Relaxed structures from a DFT study of the I2 stacking fault on (0001) in a random wurtzite Al0.833Sc0.167N alloy

They can include metastable forms and reference structures, such as a clean host or a free molecule. Learned potentials proposed many of the starting structures, and made any amorphous part.

The alloy (Al60N72Sc12), relaxed in r2SCAN:
144
Lattice="9.5479 -5.5125 0 0 11.0249 0 1.5913 -0.9187 15.1542" pbc="T T T"
Sc 3.167 -1.78 0.093
Sc 6.422 -1.832 0.207
Al 7.98 0.947 0.243
Al 1.546 1.027 0.217
Al 6.373 3.668 0.234
Al 9.458 3.668 0.241
Al 7.966 6.405 0.23
Al 9.571 -1.821 0.267
Al 4.783 0.997 0.251
Al 3.209 3.671 0.269
Al 4.849 6.303 0.255
Al 1.541 6.357 0.261
N 7.996 -4.567 2.137
N 3.27 -1.756 2.136
N 1.579 1.116 2.107
N 9.382 3.582 2.136
N 6.363 3.663 2.141
N 1.451 6.329 2.122
N 4.979 6.324 2.142
N 9.533 -1.824 2.16
N 4.752 0.941 2.154
N 7.907 0.899 2.165
N 3.221 3.705 2.186
N 6.385 -1.811 2.295
Sc 1.53 -0.865 2.719
Al 6.328 1.848 2.699
Al 9.511 1.772 2.727
Al 7.903 4.634 2.72
Sc 3.222 7.288 2.658
Al 6.426 -3.666 2.793
Al 9.538 -3.615 2.75
Al 4.777 -0.883 2.791
Al 7.995 -0.912 2.784
Al 3.18 1.876 2.757
Al 1.586 4.556 2.76
Al 4.825 4.56 2.788
N 9.703 1.745 4.627
N 6.223 1.897 4.59
N 7.935 4.779 4.631
N 6.377 -3.609 4.709
N 9.562 -3.638 4.668
N 4.615 -0.981 4.71
N 8.116 -0.955 4.677
N 3.128 1.805 4.682
N 1.661 4.564 4.692
N 4.793 4.598 4.718
N 3.244 7.297 4.778
N 1.524 10.088 4.833
Sc 7.988 2.775 5.181
Al 9.514 -5.428 5.298
Al 7.997 -2.742 5.307
Sc 6.357 -0.027 5.289
Al 9.648 -0.034 5.299
Al 1.588 2.76 5.295
Al 4.687 2.75 5.271
Al 3.215 5.483 5.337
Al 6.356 5.599 5.289
Al 1.661 8.211 5.301
Al 4.77 8.253 5.346
Al 3.113 -0.012 5.355
N 9.493 -5.348 7.19
N 7.963 -2.693 7.231
N 9.584 -0.013 7.23
N 7.979 2.627 7.226
N 4.62 2.665 7.177
N 1.562 2.786 7.222
N 6.372 5.665 7.195
N 1.726 8.152 7.194
N 4.811 -2.743 7.315
N 3.141 -0.013 7.31
N 3.212 5.458 7.276
N 6.371 -0.003 7.36
Al 7.938 -4.497 7.843
Al 9.544 -1.817 7.84
Al 1.529 0.981 7.814
Sc 6.322 3.67 7.811
Sc 9.615 3.694 7.835
Al 1.627 6.386 7.844
Al 3.19 9.146 7.828
Al 6.404 -1.819 7.886
Al 4.762 0.902 7.851
Al 7.998 0.869 7.878
Al 3.141 3.631 7.857
Al 4.775 6.426 7.859
N 1.41 0.993 9.691
N 4.9 0.978 9.728
N 3.048 9.105 9.704
N 7.924 -4.566 9.768
N 6.492 -1.765 9.778
N 9.535 -1.804 9.753
N 8.021 0.939 9.778
N 3.168 3.607 9.803
N 4.782 6.259 9.777
N 1.574 6.41 9.752
N 6.409 3.651 9.86
N 9.532 3.684 9.898
Sc 3.134 0.045 10.297
Al 6.442 0.053 10.342
Al 1.508 2.754 10.327
Al 3.137 5.465 10.318
Al 7.991 -2.742 10.386
Al 9.554 0 10.368
Al 4.829 2.744 10.375
Al 7.979 2.734 10.414
Al 6.408 5.46 10.37
Al 9.493 5.532 10.383
Al 1.546 8.224 10.4
Sc 4.778 8.258 10.365
N 1.419 2.66 12.202
N 6.502 5.407 12.248
N 3.041 5.558 12.194
N 7.938 -2.769 12.32
N 6.398 0.036 12.253
N 9.528 -0.001 12.276
N 4.909 2.679 12.25
N 8.007 2.709 12.311
N 9.557 5.488 12.282
N 1.581 8.277 12.304
N 3.161 0.054 12.387
N 4.746 -2.613 12.49
Sc 3.144 3.603 12.81
Al 3.092 -1.761 12.946
Al 9.537 -1.823 12.86
Al 6.403 -1.746 12.863
Al 1.529 0.916 12.898
Al 4.817 0.903 12.896
Al 7.972 0.912 12.896
Al 6.441 3.604 12.872
Al 9.54 3.67 12.874
Sc 4.789 6.365 12.882
Al 7.991 6.383 12.867
Al 1.54 6.451 12.88
N 9.708 -1.741 14.744
N 6.431 -1.647 14.721
N 7.961 6.285 14.746
N 11.084 -4.538 14.793
N 2.978 -1.714 14.848
N 4.779 0.944 14.802
N 7.986 0.936 14.811
N 6.38 3.601 14.781
N 9.515 3.67 14.788
N 1.606 6.448 14.786
N 3.206 3.623 14.88
N 4.795 6.243 14.961

The alloy (Al60N72Sc12), relaxed in r2SCAN:
144
Lattice="9.5479 -5.5125 0 0 11.0249 0 -1.5913 -0.9187 15.152" pbc="T T T"
Sc 3.179 -1.761 0.117
Sc 6.437 -1.838 0.172
Al 7.995 0.938 0.231
Al 1.537 1.027 0.208
Al 6.37 3.661 0.249
Al 9.45 3.656 0.241
Al 4.845 6.317 0.237
Al 7.963 6.382 0.245
Al 4.8 1.008 0.265
Al 0.019 3.689 0.286
Al 3.203 3.686 0.259
Al 1.536 6.37 0.283
N 7.942 0.867 2.134
N 1.562 1.115 2.089
N 4.969 6.359 2.109
N -0.18 9.073 2.127
N 7.993 -4.629 2.162
N 6.428 -1.843 2.241
N 3.303 -1.699 2.173
N 4.787 0.97 2.179
N 6.344 3.641 2.171
N -0.017 3.674 2.192
N 3.208 3.736 2.163
N 1.448 6.356 2.156
Sc 1.499 -0.87 2.692
Al 6.412 1.812 2.724
Al 3.159 1.903 2.692
Al 4.807 4.607 2.74
Sc 3.222 7.334 2.662
Al 6.436 -3.682 2.771
Al 4.875 -0.869 2.778
Al 7.988 -0.92 2.801
Al -0.03 1.866 2.761
Al 1.575 4.572 2.77
Al 7.895 4.566 2.775
Al -0.06 7.29 2.772
N 6.531 1.745 4.623
N 3.03 1.888 4.583
N 4.76 4.762 4.647
N 6.39 -3.646 4.682
N 4.933 -0.947 4.679
N 8.034 -0.933 4.719
N -0.063 1.81 4.685
N 1.607 4.602 4.709
N 7.894 4.576 4.712
N 0.044 7.304 4.695
N 1.41 -0.995 4.789
N 3.189 7.423 4.778
Sc 4.802 2.754 5.181
Al 4.82 -2.741 5.313
Al 7.952 -2.744 5.306
Al -0.094 -0.008 5.348
Sc 3.163 -0.037 5.295
Al 6.466 -0.027 5.308
Al 8.026 2.712 5.265
Al 1.5 2.753 5.264
Al 0.038 5.497 5.327
Al 3.178 5.59 5.3
Al 6.345 5.584 5.278
Al 1.573 8.239 5.363
N 4.789 -2.695 7.241
N 7.927 -2.721 7.229
N 6.401 -0.009 7.236
N 4.796 2.617 7.225
N 1.434 2.665 7.172
N 8.096 2.654 7.158
N 3.195 5.648 7.209
N 6.324 5.662 7.175
N -0.061 -0.01 7.303
N 0.035 5.472 7.267
N 1.616 8.267 7.334
N 3.183 -0.007 7.367
Al 7.892 -4.529 7.817
Al 6.362 -1.813 7.847
Al 1.569 0.899 7.846
Al 7.994 0.885 7.832
Sc 3.139 3.658 7.816
Sc 6.43 3.686 7.834
Al 4.764 6.52 7.838
Al 0.003 9.152 7.825
Al 3.219 -1.828 7.886
Al 4.811 0.863 7.882
Al -0.041 3.639 7.852
Al 1.599 6.419 7.869
N 7.773 -4.518 9.691
N 7.94 0.905 9.742
N 1.708 0.977 9.726
N -0.143 9.112 9.701
N 3.307 -1.768 9.779
N 6.352 -1.801 9.758
N 4.835 0.938 9.779
N -0.015 3.611 9.797
N 1.6 6.258 9.783
N 4.744 6.455 9.767
N 3.223 3.647 9.865
N 6.347 3.682 9.896
Al 7.875 -2.757 10.324
Sc -0.054 0.047 10.308
Al 3.254 0.052 10.34
Al -0.047 5.467 10.316
Al 4.807 -2.743 10.386
Al 6.372 0.005 10.364
Al 1.641 2.744 10.378
Al 4.794 2.733 10.415
Al 7.909 2.715 10.402
Al 3.225 5.459 10.371
Al 6.311 5.53 10.382
Sc 1.59 8.26 10.358
N 7.789 -2.855 12.197
N -0.142 5.56 12.189
N 4.755 -2.769 12.323
N 3.214 0.04 12.252
N 6.348 0.002 12.271
N 1.719 2.681 12.257
N 4.822 2.709 12.309
N 7.947 2.766 12.305
N 3.315 5.41 12.251
N 6.376 5.484 12.279
N -0.023 0.054 12.402
N 1.563 8.418 12.483
Al 6.361 -1.822 12.849
Sc -0.045 3.609 12.819
Al 7.888 -4.596 12.904
Al 3.218 -1.741 12.863
Al 1.635 0.904 12.903
Al 4.791 0.913 12.895
Al 7.907 0.939 12.876
Al 3.258 3.605 12.871
Al 6.355 3.667 12.876
Sc 1.6 6.375 12.884
Al 4.811 6.378 12.862
Al -0.09 9.261 12.952
N 6.539 -1.744 14.728
N 3.252 -1.635 14.723
N 4.788 6.273 14.738
N 7.89 -4.54 14.8
N 1.599 0.947 14.813
N 4.813 0.936 14.808
N 7.976 0.934 14.777
N 3.199 3.604 14.781
N 6.328 3.659 14.787
N 0.014 3.636 14.892
N -0.205 9.304 14.857
N 1.603 6.263 14.966

The alloy (Al60N72Sc12), relaxed in r2SCAN:
144
Lattice="9.5479 -5.5125 0 0 11.0249 0 0 1.8375 15.1562" pbc="T T T"
Sc 3.182 -1.774 0.107
Sc 6.423 -1.826 0.171
Al 7.993 0.948 0.229
Al 1.538 1.022 0.214
Al 6.375 3.661 0.243
Al 9.476 3.656 0.219
Al 4.84 6.31 0.24
Al 7.961 6.386 0.245
Al 4.793 1.014 0.268
Al 0.007 3.685 0.279
Al 3.188 3.667 0.257
Al 1.534 6.362 0.281
N 7.939 0.897 2.134
N 1.557 1.107 2.101
N 9.433 3.56 2.094
N 4.965 6.338 2.119
N 6.392 -1.8 2.241
N 9.496 -1.844 2.181
N 4.779 0.989 2.186
N 3.174 3.694 2.161
N 6.361 3.653 2.164
N 1.446 6.339 2.158
N 7.981 6.409 2.167
N 3.324 9.291 2.155
Al 6.406 1.836 2.742
Al 3.149 1.873 2.748
Al 7.958 4.549 2.717
Al 4.774 4.562 2.71
Sc 3.223 7.309 2.68
Al 6.417 7.382 2.745
Sc 1.561 10.15 2.711
Al 9.514 -3.644 2.772
Al 7.965 -0.892 2.783
Al 4.835 -0.835 2.798
Al 9.498 1.791 2.769
Al 1.543 4.547 2.757
N 6.519 1.796 4.647
N 8.112 4.505 4.617
N 4.623 4.637 4.597
N 9.495 -3.695 4.712
N 7.988 -0.874 4.689
N 4.792 -0.829 4.717
N 3.021 1.752 4.671
N 1.537 4.554 4.684
N 0.065 7.329 4.7
N 6.361 7.522 4.654
N 3.209 7.357 4.81
N 1.64 10.062 4.806
Sc 6.386 5.519 5.187
Al 7.947 -2.678 5.278
Al 6.418 0.017 5.311
Al 1.522 2.733 5.317
Sc 4.756 2.709 5.277
Al 8.047 2.725 5.292
Al 0.007 5.522 5.304
Al 3.092 5.499 5.289
Al 4.78 8.366 5.301
Al 0.054 10.983 5.295
Al 3.178 -0.018 5.354
Al 1.621 8.244 5.362
N 7.922 -2.6 7.174
N 9.524 0.035 7.229
N 6.381 0.066 7.234
N 7.985 2.748 7.224
N 3.022 5.412 7.193
N 6.374 5.382 7.23
N 4.795 8.435 7.208
N 0.118 10.929 7.184
N 3.217 0.016 7.32
N 1.547 2.734 7.278
N 1.613 8.224 7.299
N 4.774 2.746 7.351
Al 9.496 -1.777 7.807
Al 6.364 -1.739 7.842
Al 1.592 0.882 7.824
Al 7.957 0.944 7.842
Al 3.166 3.649 7.847
Sc 4.72 6.434 7.808
Sc 8.005 6.452 7.845
Al 0.026 9.154 7.843
Al 4.816 0.933 7.887
Al 6.396 3.624 7.876
Al 1.55 6.391 7.867
Al 3.188 9.185 7.864
N 9.371 -1.765 9.685
N 1.452 0.841 9.7
N 3.303 3.728 9.728
N 9.526 3.661 9.75
N 6.341 -1.81 9.771
N 4.904 0.99 9.778
N 7.945 0.954 9.755
N 6.425 3.696 9.776
N 1.576 6.364 9.808
N 3.194 9.019 9.781
N 4.813 6.407 9.86
N 7.937 6.442 9.905
Al 9.467 -0.004 10.326
Sc 1.541 2.801 10.31
Al 4.848 2.808 10.342
Al 1.544 8.224 10.312
Al 7.906 -2.736 10.387
Sc 3.186 -0.007 10.359
Al 6.402 0.015 10.389
Al 7.96 2.76 10.366
Al 3.235 5.498 10.377
Al 6.382 5.491 10.416
Al 9.5 5.472 10.402
Al 4.819 8.217 10.372
N 9.377 -0.1 12.2
N 1.45 8.313 12.185
N 7.967 -2.782 12.284
N 6.346 -0.013 12.327
N 4.806 2.796 12.251
N 7.936 2.758 12.271
N 3.312 5.435 12.257
N 6.413 5.466 12.313
N 9.54 5.523 12.306
N 4.908 8.163 12.253
N 1.568 2.812 12.397
N 3.158 0.147 12.48
Sc 1.546 6.364 12.817
Al 6.401 -1.89 12.869
Al 9.481 -1.842 12.907
Al 7.95 0.936 12.853
Al 1.508 0.994 12.947
Al 4.809 1.018 12.864
Al 3.225 3.658 12.902
Al 6.381 3.67 12.897
Al 9.5 3.692 12.872
Al 4.847 6.359 12.877
Al 7.948 6.424 12.877
Sc 3.191 9.127 12.88
N 8.122 1.017 14.732
N 4.836 1.129 14.723
N 6.373 9.032 14.748
N 9.481 -1.788 14.804
N 1.402 1.039 14.844
N 3.185 3.696 14.809
N 6.4 3.694 14.809
N 4.784 6.352 14.792
N 7.927 6.416 14.793
N 0.023 9.198 14.77
N 1.597 6.384 14.892
N 3.193 9.005 14.96

The alloy (Al60N72Sc12), relaxed in r2SCAN:
144
Lattice="9.5479 -5.5125 0 0 11.0249 0 -1.5913 0.9187 15.1604" pbc="T T T"
Sc 3.171 -1.774 0.088
Sc 6.434 -1.84 0.195
Al 7.989 0.939 0.232
Al 1.541 1.029 0.214
Al 9.463 3.661 0.235
Al 7.968 6.394 0.239
Al 4.791 1.001 0.291
Al 0.012 3.695 0.277
Al 3.194 3.685 0.265
Al 6.373 3.667 0.273
Al 4.843 6.311 0.253
Al 1.522 6.367 0.281
N 8.01 -4.597 2.148
N 3.288 -1.742 2.123
N 7.925 0.87 2.132
N 1.574 1.122 2.091
N 4.964 6.34 2.128
N -0.141 9.089 2.112
N 4.766 0.945 2.22
N -0.039 3.691 2.177
N 3.183 3.734 2.166
N 6.361 3.657 2.224
N 1.415 6.36 2.154
N 6.408 -1.854 2.272
Sc 1.55 -0.856 2.703
Al 6.397 1.804 2.727
Al 3.153 1.913 2.729
Al 7.962 4.603 2.741
Sc 3.2 7.31 2.653
Al 6.437 -3.705 2.776
Al 4.823 -0.927 2.779
Al 7.966 -0.915 2.807
Al -0.003 1.896 2.756
Al 1.543 4.582 2.766
Al 4.775 4.588 2.761
Al -0.09 7.316 2.765
N 6.495 1.73 4.594
N 3.044 1.914 4.607
N 4.638 4.682 4.648
N 8.118 4.69 4.63
N 4.769 -1.099 4.665
N 7.98 -0.938 4.714
N 0.022 1.884 4.663
N 1.548 4.627 4.685
N 6.404 7.314 4.677
N -0.021 7.368 4.674
N 1.617 -0.899 4.793
N 3.131 7.352 4.757
Al 8.028 -4.547 5.244
Sc 4.742 0.88 5.22
Al 3.12 3.694 5.231
Sc 6.393 3.682 5.182
Al 4.758 6.491 5.25
Al 6.386 -1.88 5.264
Al 1.565 0.947 5.3
Al 8.001 0.878 5.308
Al 0.013 3.685 5.295
Al 1.537 6.451 5.266
Al 0.033 9.192 5.297
Al 3.165 9.155 5.331
N 8.103 -4.501 7.142
N 3.211 3.535 7.133
N 4.799 6.587 7.146
N 6.369 -1.808 7.189
N 1.609 0.906 7.235
N 7.948 0.885 7.238
N 0.032 3.684 7.228
N 1.437 6.488 7.182
N -0.022 9.181 7.223
N 3.157 -1.821 7.273
N 4.776 0.878 7.309
N 6.371 3.543 7.256
Al 4.779 -2.683 7.831
Al 7.958 -2.711 7.774
Al 0.018 -0.008 7.779
Al 6.361 -0.005 7.84
Al 1.626 2.733 7.796
Al 4.78 2.696 7.846
Al 7.964 2.709 7.839
Al -0.031 5.496 7.846
Sc 3.163 5.512 7.775
Sc 6.422 5.535 7.836
Al 1.559 8.264 7.832
Al 3.191 0.006 7.86
N 7.805 -2.699 9.673
N 1.726 2.81 9.698
N -0.123 10.954 9.682
N 4.757 -2.731 9.77
N 6.353 0.023 9.763
N 3.275 0.073 9.778
N 7.944 2.732 9.758
N 4.812 2.784 9.768
N -0.008 5.45 9.805
N 3.235 5.489 9.849
N 1.597 8.113 9.773
N 6.35 5.522 9.912
Al 7.88 -0.93 10.331
Sc -0.028 1.885 10.34
Al -0.042 7.304 10.336
Al 4.795 -0.902 10.389
Al 6.36 1.842 10.366
Al 3.253 1.89 10.366
Al 1.658 4.58 10.372
Al 4.795 4.573 10.433
Al 7.918 4.555 10.4
Al 3.227 7.298 10.372
Al 6.325 7.369 10.393
Sc 1.583 10.096 10.419
N 7.789 -1.021 12.204
N -0.139 7.395 12.206
N 4.748 -0.932 12.327
N 6.338 1.841 12.278
N 3.215 1.874 12.273
N 1.729 4.513 12.258
N 4.824 4.545 12.327
N 7.952 4.606 12.31
N 3.317 7.242 12.256
N 6.381 7.325 12.293
N -0.014 1.895 12.42
N 1.565 -0.777 12.535
Sc -0.041 5.44 12.819
Al 7.892 -2.757 12.916
Al 6.355 0.014 12.852
Al 3.225 0.096 12.89
Al 1.642 2.744 12.925
Al 4.788 2.753 12.919
Al 7.905 2.776 12.878
Al 3.261 5.44 12.888
Al 6.358 5.506 12.885
Sc 1.604 8.195 12.905
Al 4.81 8.217 12.87
Al -0.093 0.077 12.969
N 6.527 0.094 14.732
N 3.259 0.202 14.749
N 4.781 8.113 14.75
N 7.895 -2.697 14.807
N 1.603 2.785 14.83
N 4.803 2.779 14.841
N 7.969 2.774 14.779
N 3.2 5.436 14.804
N 6.328 5.499 14.805
N -0.205 0.127 14.858
N 0.009 5.472 14.893
N 1.6 8.079 14.979

The alloy (Al60N72Sc12), relaxed in r2SCAN:
144
Lattice="9.5479 -5.5125 0 0 11.0249 0 0 -1.8375 15.1503" pbc="T T T"
Sc 3.176 -1.783 0.086
Sc 6.435 -1.848 0.192
Al 7.991 0.939 0.245
Al 1.541 1.033 0.225
Al 9.465 3.658 0.241
Al 4.839 6.309 0.249
Al 7.965 6.395 0.244
Al 4.79 1.002 0.312
Al 0.011 3.691 0.281
Al 3.192 3.684 0.268
Al 6.372 3.67 0.283
Al 1.525 6.368 0.281
N 3.297 -1.757 2.116
N 7.929 0.869 2.148
N 1.574 1.133 2.107
N 9.413 3.57 2.117
N 4.958 6.335 2.123
N 8.005 -4.597 2.15
N 9.505 -1.832 2.176
N 3.174 3.737 2.166
N 6.36 3.665 2.238
N 1.42 6.362 2.152
N 6.41 -1.875 2.264
N 4.767 0.947 2.254
Sc 1.565 -0.852 2.682
Al 6.406 1.816 2.743
Al 7.974 4.607 2.735
Sc 3.205 7.302 2.673
Al 6.425 -3.722 2.79
Al 9.534 -3.622 2.775
Al 4.833 -0.947 2.769
Al 7.962 -0.93 2.798
Al 9.471 1.8 2.778
Al 3.146 1.931 2.755
Al 1.528 4.584 2.761
Al 4.759 4.59 2.764
N 4.793 -1.125 4.645
N 6.514 1.767 4.616
N 3.045 1.956 4.646
N 4.605 4.678 4.648
N 8.153 4.697 4.614
N 6.375 -3.749 4.7
N 9.545 -3.644 4.692
N 7.965 -0.962 4.693
N 1.503 4.635 4.667
N 0.007 7.369 4.697
N 1.673 -0.875 4.759
N 3.146 7.34 4.778
Sc 4.756 0.86 5.154
Sc 6.4 3.748 5.151
Al 7.997 -4.567 5.282
Al 3.195 -1.878 5.317
Al 6.391 -1.913 5.267
Al 9.537 -1.839 5.301
Al 8.01 0.853 5.274
Al 1.573 0.962 5.304
Al 3.063 3.748 5.255
Al 1.564 6.435 5.296
Al 4.735 6.45 5.32
Al 0.087 9.223 5.26
N 7.961 -4.562 7.198
N 6.38 -1.889 7.193
N 9.536 -1.867 7.233
N 4.803 0.773 7.223
N 7.968 0.768 7.172
N 1.616 0.941 7.236
N 3.023 3.75 7.17
N 6.381 3.828 7.219
N 1.56 6.43 7.226
N 0.136 9.276 7.159
N 3.205 -1.862 7.254
N 4.749 6.451 7.257
Al 9.546 -5.469 7.781
Al 7.951 -2.755 7.821
Al 4.802 -2.742 7.831
Al 6.39 -0.08 7.813
Al 3.202 -0.033 7.817
Sc 8.011 2.749 7.826
Al 1.555 2.753 7.842
Sc 4.735 2.758 7.81
Al 0.002 5.467 7.824
Al 3.146 5.521 7.825
Al 6.367 5.596 7.847
Al 1.608 8.26 7.789
N 9.392 -5.453 9.676
N 4.89 -2.671 9.749
N 7.941 -2.725 9.746
N 3.301 0.049 9.72
N 6.419 0.021 9.743
N 9.53 -0.016 9.744
N 1.473 8.196 9.691
N 1.582 2.703 9.802
N 3.191 5.367 9.769
N 6.345 5.548 9.781
N 4.818 2.732 9.874
N 7.943 2.758 9.905
Al 9.469 -3.682 10.322
Al 1.547 4.557 10.328
Al 6.392 -3.65 10.387
Sc 1.553 -0.875 10.352
Al 4.85 -0.861 10.354
Al 7.955 -0.913 10.361
Al 3.24 1.822 10.382
Al 6.387 1.811 10.426
Al 9.512 1.8 10.401
Al 4.818 4.545 10.376
Al 7.913 4.608 10.386
Sc 3.192 7.354 10.406
N 9.375 -3.775 12.196
N 1.447 4.643 12.196
N 6.339 -3.683 12.326
N 4.809 -0.879 12.266
N 7.929 -0.914 12.275
N 3.313 1.758 12.266
N 6.416 1.785 12.323
N 9.544 1.852 12.311
N 4.907 4.487 12.256
N 7.971 4.566 12.287
N 1.575 -0.86 12.428
N 3.16 7.501 12.526
Sc 1.544 2.689 12.814
Al 9.48 -5.512 12.911
Al 4.818 -2.653 12.891
Al 7.946 -2.739 12.851
Al 3.234 -0.012 12.925
Al 6.38 -0.003 12.921
Al 9.495 0.022 12.876
Al 4.851 2.683 12.882
Al 7.948 2.748 12.884
Sc 3.193 5.444 12.887
Al 6.4 5.461 12.862
Al 1.5 8.347 12.97
N 8.119 -2.661 14.731
N 6.371 5.353 14.739
N 9.485 -5.455 14.802
N 4.851 -2.55 14.751
N 3.197 0.026 14.832
N 6.393 0.022 14.847
N 4.792 2.677 14.798
N 7.92 2.741 14.804
N 0.011 5.528 14.775
N 1.597 2.714 14.886
N 1.39 8.395 14.864
N 3.19 5.317 14.954

The alloy (Al60N72Sc12), relaxed in r2SCAN:
144
Lattice="9.5479 -5.5125 0 0 11.0249 0 1.5913 0.9187 15.157" pbc="T T T"
Sc 3.174 -1.774 0.09
Sc 6.432 -1.843 0.197
Al 7.99 0.937 0.234
Al 1.543 1.031 0.219
Al 9.464 3.658 0.241
Al 4.842 6.31 0.249
Al 7.964 6.394 0.247
Al 9.559 -1.817 0.279
Al 4.79 1.001 0.291
Al 3.194 3.686 0.259
Al 6.373 3.667 0.279
Al 1.524 6.365 0.276
N 7.927 0.865 2.132
N 1.58 1.129 2.103
N 9.409 3.569 2.12
N 4.96 6.336 2.124
N 1.42 6.352 2.145
N 3.291 9.286 2.126
N 9.507 -1.822 2.179
N 4.768 0.947 2.218
N 3.185 3.74 2.156
N 6.362 3.657 2.232
N 8.002 6.429 2.157
N 6.401 -1.86 2.273
Sc 3.197 7.308 2.646
Al 6.399 1.8 2.724
Al 3.165 1.93 2.733
Al 7.966 4.603 2.744
Sc 1.551 10.172 2.699
Al 9.54 -3.615 2.756
Al 4.825 -0.922 2.785
Al 7.957 -0.923 2.806
Al 9.469 1.787 2.764
Al 1.545 4.578 2.767
Al 4.771 4.589 2.762
Al 6.42 7.318 2.787
N 6.501 1.721 4.588
N 3.077 1.957 4.614
N 4.639 4.679 4.649
N 8.13 4.691 4.636
N 9.558 -3.628 4.661
N 4.771 -1.086 4.673
N 7.96 -0.951 4.71
N 9.551 1.822 4.673
N 1.545 4.62 4.685
N 6.362 7.307 4.696
N 3.124 7.358 4.741
N 1.619 10.142 4.79
Sc 4.752 0.89 5.239
Sc 6.402 3.678 5.157
Al 8.002 6.489 5.239
Al 6.374 -1.887 5.289
Al 9.544 -1.825 5.284
Al 8.008 0.866 5.292
Al 1.591 0.984 5.26
Al 9.593 3.648 5.273
Al 3.123 3.734 5.275
Al 1.57 6.427 5.296
Al 4.709 6.469 5.276
Al 3.167 9.156 5.315
N 7.987 6.579 7.136
N 6.344 -1.829 7.238
N 9.548 -1.806 7.199
N 7.969 0.869 7.207
N 1.732 1.025 7.156
N 6.397 3.528 7.223
N 9.552 3.521 7.173
N 3.206 3.694 7.22
N 1.575 6.398 7.234
N 4.637 6.494 7.187
N 3.168 9.188 7.244
N 4.788 0.889 7.35
Al 7.962 -2.691 7.825
Al 3.184 -0.01 7.819
Al 6.397 0 7.848
Al 9.543 -0.003 7.827
Al 4.794 2.734 7.836
Al 7.981 2.676 7.824
Al 1.589 2.809 7.783
Al 3.151 5.507 7.837
Sc 6.351 5.516 7.804
Sc 9.606 5.508 7.804
Al 1.594 8.221 7.822
Al 4.747 8.272 7.831
N 3.045 -0.073 9.713
N 9.533 0.026 9.75
N 1.437 2.819 9.678
N 4.896 2.816 9.734
N 8.008 2.774 9.75
N 1.57 8.25 9.744
N 7.938 -2.735 9.763
N 6.488 0.074 9.764
N 3.174 5.461 9.8
N 4.785 8.125 9.774
N 6.415 5.493 9.868
N 9.527 5.514 9.889
Al 1.515 4.588 10.325
Al 3.138 7.316 10.328
Al 9.507 -3.664 10.382
Sc 4.776 -0.913 10.407
Al 7.987 -0.906 10.387
Al 9.546 1.838 10.364
Sc 3.145 1.885 10.355
Al 6.441 1.891 10.358
Al 4.835 4.587 10.384
Al 7.979 4.567 10.425
Al 6.41 7.303 10.378
Al 1.542 10.066 10.405
N 1.42 4.493 12.199
N 3.04 7.402 12.198
N 9.563 -3.704 12.287
N 7.933 -0.934 12.325
N 9.521 1.839 12.276
N 6.401 1.875 12.268
N 4.907 4.519 12.268
N 8.009 4.543 12.322
N 6.5 7.246 12.259
N 1.58 10.119 12.314
N 3.165 1.897 12.43
N 4.749 -0.769 12.525
Sc 3.136 5.446 12.814
Al 7.994 -2.809 12.868
Al 9.537 0.013 12.852
Al 6.41 0.097 12.886
Al 4.825 2.746 12.922
Al 1.523 2.757 12.917
Al 7.972 2.752 12.918
Al 6.445 5.441 12.884
Al 9.538 5.505 12.89
Sc 4.785 8.202 12.895
Al 1.537 8.29 12.879
Al 3.088 0.077 12.968
N 9.708 0.093 14.731
N 6.442 0.202 14.744
N 7.964 8.112 14.747
N 11.075 -2.698 14.811
N 4.787 2.784 14.828
N 7.986 2.779 14.84
N 6.386 5.436 14.799
N 9.51 5.499 14.81
N 1.603 8.285 14.778
N 2.978 0.126 14.863
N 3.189 5.47 14.884
N 4.782 8.081 14.969
